Relaxed surfaces of Pt3Te4 (R-3m)

Miller indices refer to the conventional cell with roughly a = 4.0 Å, c = 35.4 Å. A slab's termination, or an adsorbate's site, needn't be the most stable one. Unless it was free, the lattice is the bulk crystal's, which may come from another functional.

A (0001) slab (3 Pt and 4 Te atoms), relaxed in RPBE with the first 3 atoms held:
7
Lattice="3.9991 0 0 -1.9995 3.4633 0 0 0 23.6688" pbc="T T F"
Te 2 1.154 9.937
Te 0 0 12.559
Pt 0 2.309 13.806
Te 0 0 7.088
Pt 0 2.309 8.514
Pt 2 1.154 15.332
Te 0 0 16.588

A (0001) slab (3 Pt and 4 Te atoms), relaxed in RPBE with the first 3 atoms held:
7
Lattice="3.9991 0 0 -1.9995 3.4633 0 0 0 23.6688" pbc="T T F"
Te 0 0 5.838
Pt 0 2.309 7.264
Te 2 1.154 8.687
Te 0 0 11.797
Pt 0 2.309 13.063
Pt 2 1.154 14.59
Te 0 0 15.848

A (0001) slab with H added as an adsorbate (1 H, 9 Pt and 12 Te atoms), relaxed in RPBE with the first 9 atoms held:
22
Lattice="0 6.9266 0 -5.9986 3.4633 0 0 0 23.6688" pbc="T T F"
Te 0 0 5.838
Te -2 3.463 5.838
Te -3.999 6.927 5.838
Pt -3.999 2.309 7.264
Pt 0 2.309 7.264
Pt -2 5.772 7.264
Te -2 1.154 8.687
Te -3.999 4.618 8.687
Te 0 4.618 8.687
Te -0.069 0.04 11.899
Te -1.991 3.517 11.967
Te -4.041 6.892 11.967
Pt -4.077 2.354 13.144
Pt -0.033 2.301 13.267
Pt -2.01 5.804 13.267
H -3.502 2.022 14.697
Pt -3.991 4.616 14.768
Pt -5.993 8.074 14.768
Pt -2.021 1.167 14.86
Te -0.007 0.004 16.058
Te -1.941 3.543 16.135
Te -4.039 6.836 16.135

A (0001) slab with H added as an adsorbate (1 H, 9 Pt and 12 Te atoms), relaxed in RPBE with the first 9 atoms held:
22
Lattice="0 6.9266 0 -5.9986 3.4633 0 0 0 23.6688" pbc="T T F"
Te 0 0 5.838
Te -2 3.463 5.838
Te -3.999 6.927 5.838
Pt -3.999 2.309 7.264
Pt 0 2.309 7.264
Pt -2 5.772 7.264
Te -2 1.154 8.687
Te -3.999 4.618 8.687
Te 0 4.618 8.687
Te 0 0 13.111
Te -2 3.463 13.185
Te -3.999 6.927 13.185
Pt -4.009 2.315 14.418
Pt 0 2.297 14.418
Pt -1.99 5.778 14.418
Pt -2.077 1.199 15.96
Pt 0 4.528 15.96
Pt -3.922 4.663 15.96
Te 0 0 16.986
Te -2 3.463 17.3
Te -3.999 6.927 17.3
H 0 0 18.713

A (0001) slab with O added as an adsorbate (1 O, 9 Pt and 12 Te atoms), relaxed in RPBE with the first 9 atoms held:
22
Lattice="0 6.9266 0 -5.9986 3.4633 0 0 0 23.6688" pbc="T T F"
Te 0 0 5.838
Te -2 3.463 5.838
Te -3.999 6.927 5.838
Pt -3.999 2.309 7.264
Pt 0 2.309 7.264
Pt -2 5.772 7.264
Te -2 1.154 8.687
Te -3.999 4.618 8.687
Te 0 4.618 8.687
Te 0 0 13.606
Te -2 3.463 13.595
Te -3.999 6.927 13.595
Pt -4.004 2.312 14.852
Pt 0 2.303 14.852
Pt -1.994 5.775 14.852
Pt -2.038 1.177 16.387
Pt -3.961 4.64 16.387
Pt 0 4.573 16.387
Te 0 0 17.527
Te -2 3.463 17.689
Te -3.999 6.927 17.689
O 0 0 19.367

A (0001) slab with O added as an adsorbate (1 O, 9 Pt and 12 Te atoms), relaxed in RPBE with the first 12 atoms held:
22
Lattice="0 6.9266 0 -5.9986 3.4633 0 0 0 23.6688" pbc="T T F"
Te 0 0 5.831
Te -2 3.463 5.831
Te -3.999 6.927 5.831
Pt -2 1.154 7.087
Pt -3.999 4.618 7.087
Pt 0 4.618 7.087
Pt -3.999 2.309 8.613
Pt 0 2.309 8.613
Pt -2 5.772 8.613
Te 0 0 9.86
Te -2 3.463 9.86
Te -3.999 6.927 9.86
Te -1.981 1.144 13.012
Te -4.018 4.607 13.012
Te 0 4.639 13.012
Pt -3.973 2.294 14.452
Pt 0 2.339 14.452
Pt -2.026 5.757 14.452
Te 0 0 15.754
Te -2 3.463 15.884
Te -3.999 6.927 15.884
O 0 0 17.597

A (0001) slab (9 Pt and 12 Te atoms), relaxed in RPBE with the first 9 atoms held:
21
Lattice="0 6.9266 0 -5.9986 3.4633 0 0 0 23.6688" pbc="T T F"
Te 0 0 5.838
Te -2 3.463 5.838
Te -3.999 6.927 5.838
Pt -3.999 2.309 7.264
Pt 0 2.309 7.264
Pt -2 5.772 7.264
Te -2 1.154 8.687
Te -3.999 4.618 8.687
Te 0 4.618 8.687
Te 0 0 14.254
Te -2 3.463 14.255
Te -3.999 6.927 14.255
Pt -3.999 2.309 15.517
Pt 0 2.309 15.517
Pt -1.999 5.772 15.517
Pt -2 1.155 17.048
Pt -3.999 4.618 17.048
Pt 0 4.617 17.048
Te 0 0 18.309
Te -2 3.463 18.31
Te -3.999 6.927 18.31

A (0001) slab (3 Pt and 4 Te atoms), relaxed in r2SCAN+D4 with the first 4 atoms held:
7
Lattice="3.9991 0 0 -1.9995 3.4633 0 0 0 23.6039" pbc="T T F"
Te 0 0 5.88
Pt 0 2.309 7.092
Pt 2 1.154 8.561
Te 0 0 9.776
Te 0 2.309 12.439
Pt 2 1.154 13.815
Te 0 0 15.207

A (0001) slab with H added as an adsorbate (1 H, 9 Pt and 12 Te atoms), relaxed in r2SCAN+D4 with the first 12 atoms held:
22
Lattice="0 6.9266 0 -5.9986 3.4633 0 0 0 23.6039" pbc="T T F"
Te 0 0 5.873
Te -2 3.463 5.873
Te -3.999 6.927 5.873
Pt -2 1.154 7.266
Pt -3.999 4.618 7.266
Pt 0 4.618 7.266
Te -3.999 2.309 8.641
Te 0 2.309 8.641
Te -2 5.772 8.641
Te 0 0 11.328
Te -2 3.463 11.328
Te -3.999 6.927 11.328
Pt -1.962 1.132 12.52
Pt -4.014 4.62 12.582
Pt -0.009 4.629 12.582
H -2.583 1.491 14.024
Pt -4.038 2.332 14.148
Pt -0.033 2.332 14.05
Pt -2.036 5.789 14.05
Te -0.042 0.024 15.315
Te -1.995 3.572 15.371
Te -4.091 6.868 15.371

A (0001) slab with H added as an adsorbate (1 H, 9 Pt and 12 Te atoms), relaxed in r2SCAN+D4 with the first 12 atoms held:
22
Lattice="0 6.9266 0 -5.9986 3.4633 0 0 0 23.6039" pbc="T T F"
Te 0 0 5.873
Te -2 3.463 5.873
Te -3.999 6.927 5.873
Pt -2 1.154 7.266
Pt -3.999 4.618 7.266
Pt 0 4.618 7.266
Te -3.999 2.309 8.641
Te 0 2.309 8.641
Te -2 5.772 8.641
Te 0 0 11.328
Te -2 3.463 11.328
Te -3.999 6.927 11.328
Pt -2.007 1.159 12.549
Pt -3.991 4.622 12.549
Pt 0 4.609 12.549
Pt -3.944 2.277 14.039
Pt 0 2.373 14.039
Pt -2.055 5.74 14.039
Te 0 0 15.076
Te -2 3.463 15.309
Te -3.999 6.927 15.309
H -0.001 6.926 16.777

A (0001) slab with S added as an adsorbate (9 Pt, 1 S and 12 Te atoms), relaxed in r2SCAN+D4 with the first 12 atoms held:
22
Lattice="0 6.9266 0 -5.9986 3.4633 0 0 0 23.6039" pbc="T T F"
Te 0 0 5.873
Te -2 3.463 5.873
Te -3.999 6.927 5.873
Pt -2 1.154 7.266
Pt -3.999 4.618 7.266
Pt 0 4.618 7.266
Te -3.999 2.309 8.641
Te 0 2.309 8.641
Te -2 5.772 8.641
Te 0 0 11.328
Te -2 3.463 11.328
Te -3.999 6.927 11.328
Pt -3.999 4.62 12.541
Pt -5.997 8.08 12.542
Pt -2.001 8.08 12.542
Pt -3.999 2.343 14.023
Pt -0.031 2.291 14.025
Pt -1.969 5.754 14.025
Te -3.999 6.927 15.164
Te -5.998 3.462 15.278
Te -2 3.462 15.278
S -3.999 6.937 17.416

A (0001) slab with S added as an adsorbate (9 Pt, 1 S and 12 Te atoms), relaxed in r2SCAN+D4 with the first 12 atoms held:
22
Lattice="0 6.9266 0 -5.9986 3.4633 0 0 0 23.6039" pbc="T T F"
Te 0 0 5.88
Te -2 3.463 5.88
Te -3.999 6.927 5.88
Pt -3.999 2.309 7.092
Pt 0 2.309 7.092
Pt -2 5.772 7.092
Pt -2 1.154 8.561
Pt -3.999 4.618 8.561
Pt 0 4.618 8.561
Te 0 0 9.776
Te -2 3.463 9.776
Te -3.999 6.927 9.776
Te -4.013 2.317 12.478
Te 0 2.293 12.478
Te -1.986 5.78 12.478
Pt -2.022 1.167 13.873
Pt -3.977 4.631 13.873
Pt 0 4.592 13.873
Te 0 0 15.173
Te -2 3.463 15.273
Te -3.999 6.927 15.273
S 0 0 17.423

A (0001) slab (9 Pt and 12 Te atoms), relaxed in HSE06+D4 with the first 12 atoms held:
21
Lattice="0 6.9266 0 -5.9986 3.4633 0 0 0 23.6039" pbc="T T F"
Te 0 0 5.873
Te -2 3.463 5.873
Te -3.999 6.927 5.873
Pt -2 1.154 7.266
Pt -3.999 4.618 7.266
Pt 0 4.618 7.266
Te -3.999 2.309 8.641
Te 0 2.309 8.641
Te -2 5.772 8.641
Te 0 0 11.328
Te -2 3.463 11.328
Te -3.999 6.927 11.328
Pt -2 1.154 12.509
Pt -3.999 4.618 12.509
Pt 0 4.618 12.509
Pt -3.999 2.309 13.91
Pt 0 2.309 13.91
Pt -2 5.772 13.91
Te 0 0 15.091
Te -2 3.463 15.091
Te -3.999 6.927 15.091

A (0001) slab with H added as an adsorbate (1 H, 9 Pt and 12 Te atoms), relaxed in HSE06+D4 with the first 12 atoms held:
22
Lattice="0 6.9266 0 -5.9986 3.4633 0 0 0 23.6039" pbc="T T F"
Te 0 0 5.873
Te -2 3.463 5.873
Te -3.999 6.927 5.873
Pt -2 1.154 7.266
Pt -3.999 4.618 7.266
Pt 0 4.618 7.266
Te -3.999 2.309 8.641
Te 0 2.309 8.641
Te -2 5.772 8.641
Te 0 0 11.328
Te -2 3.463 11.328
Te -3.999 6.927 11.328
Pt -1.96 1.132 12.476
Pt -4.017 4.616 12.54
Pt -0.007 4.634 12.54
Pt -0.03 2.324 13.935
Pt -2.027 5.791 13.935
H -2.562 1.479 13.989
Pt -4.016 2.319 14.034
Te -0.026 0.015 15.154
Te -1.988 3.575 15.234
Te -4.09 6.861 15.234

A (0001) slab with S added as an adsorbate (9 Pt, 1 S and 12 Te atoms), relaxed in HSE06+D4 with the first 12 atoms held:
22
Lattice="0 6.9266 0 -5.9986 3.4633 0 0 0 23.6039" pbc="T T F"
Te 0 0 5.873
Te -2 3.463 5.873
Te -3.999 6.927 5.873
Pt -2 1.154 7.266
Pt -3.999 4.618 7.266
Pt 0 4.618 7.266
Te -3.999 2.309 8.641
Te 0 2.309 8.641
Te -2 5.772 8.641
Te 0 0 11.328
Te -2 3.463 11.328
Te -3.999 6.927 11.328
Pt -1.993 1.158 12.501
Pt -3.999 4.611 12.501
Pt -0.006 4.621 12.501
Pt -3.999 2.327 13.919
Pt -0.016 2.3 13.919
Pt -1.984 5.763 13.919
Te 0 0 15.122
Te -2 3.463 15.122
Te -3.999 6.927 15.055
S -3.999 6.93 17.294

A (0001) slab with CO added as an adsorbate (1 C, 1 O, 9 Pt and 12 Te atoms), relaxed in RPBE with the first 9 atoms held:
23
Lattice="0 6.9266 0 -5.9986 3.4633 0 0 0 23.6688" pbc="T T F"
Te 0 0 5.838
Te -2 3.463 5.838
Te -3.999 6.927 5.838
Pt -3.999 2.309 7.264
Pt 0 2.309 7.264
Pt -2 5.772 7.264
Te -2 1.154 8.687
Te -3.999 4.618 8.687
Te 0 4.618 8.687
Te -5.996 3.467 11.81
Te -1.997 3.467 11.81
Te -3.996 6.931 11.81
Pt -3.996 2.313 13.075
Pt -5.996 5.776 13.075
Pt -1.996 5.776 13.075
Pt -1.997 1.158 14.603
Pt -3.996 4.622 14.603
Pt -5.996 8.085 14.603
Te -5.995 3.468 15.864
Te -1.996 3.467 15.865
Te -3.996 6.931 15.865
C -0.036 6.827 20.568
O -5.564 4.274 21.068

A (0001) slab with S added as an adsorbate (9 Pt, 1 S and 12 Te atoms), relaxed in RPBE with the first 9 atoms held:
22
Lattice="0 6.9266 0 -5.9986 3.4633 0 0 0 23.6688" pbc="T T F"
Te 0 0 5.838
Te -2 3.463 5.838
Te -3.999 6.927 5.838
Pt -3.999 2.309 7.264
Pt 0 2.309 7.264
Pt -2 5.772 7.264
Te -2 1.154 8.687
Te -3.999 4.618 8.687
Te 0 4.618 8.687
Te 0 0 11.95
Te -2 3.463 11.912
Te -3.999 6.927 11.912
Pt -3.994 2.306 13.183
Pt 0 2.315 13.183
Pt -2.005 5.769 13.183
Pt -2.027 1.17 14.72
Pt -3.971 4.634 14.72
Pt 0 4.586 14.72
Te 0 0 15.928
Te -2 3.463 16.005
Te -3.999 6.927 16.005
S 0 0 18.214

A (0001) slab with S added as an adsorbate (9 Pt, 1 S and 12 Te atoms), relaxed in RPBE with the first 12 atoms held:
22
Lattice="0 6.9266 0 -5.9986 3.4633 0 0 0 23.6688" pbc="T T F"
Te 0 0 5.831
Te -2 3.463 5.831
Te -3.999 6.927 5.831
Pt -2 1.154 7.087
Pt -3.999 4.618 7.087
Pt 0 4.618 7.087
Pt -3.999 2.309 8.613
Pt 0 2.309 8.613
Pt -2 5.772 8.613
Te 0 0 9.86
Te -2 3.463 9.86
Te -3.999 6.927 9.86
Te -1.981 1.144 13.022
Te -4.017 4.607 13.022
Te 0 4.639 13.022
Pt -3.975 2.295 14.456
Pt 0 2.337 14.456
Pt -2.024 5.758 14.456
Te 0 0 15.808
Te -2 3.463 15.883
Te -3.999 6.927 15.883
S 0 0 18.09

A (0001) slab with O2H added as an adsorbate (1 H, 2 O, 9 Pt and 12 Te atoms), relaxed in RPBE with the first 9 atoms held:
24
Lattice="0 6.9266 0 -5.9986 3.4633 0 0 0 23.6688" pbc="T T F"
Te 0 0 5.838
Te -2 3.463 5.838
Te -3.999 6.927 5.838
Pt -3.999 2.309 7.264
Pt 0 2.309 7.264
Pt -2 5.772 7.264
Te -2 1.154 8.687
Te -3.999 4.618 8.687
Te 0 4.618 8.687
Te -5.994 3.477 12.068
Te -3.99 6.938 12.149
Te -1.988 3.475 12.15
Pt -4.011 2.334 13.384
Pt -5.987 5.762 13.394
Pt -1.973 5.794 13.393
Pt -2.078 1.216 14.938
Pt -3.908 4.673 14.95
Pt -5.986 8.002 14.943
Te -0.008 0.02 15.877
Te -1.985 3.477 16.282
Te -3.993 6.939 16.283
O -0.262 7.055 17.986
O -5.188 9.819 18.685
H -4.64 3.646 18.982
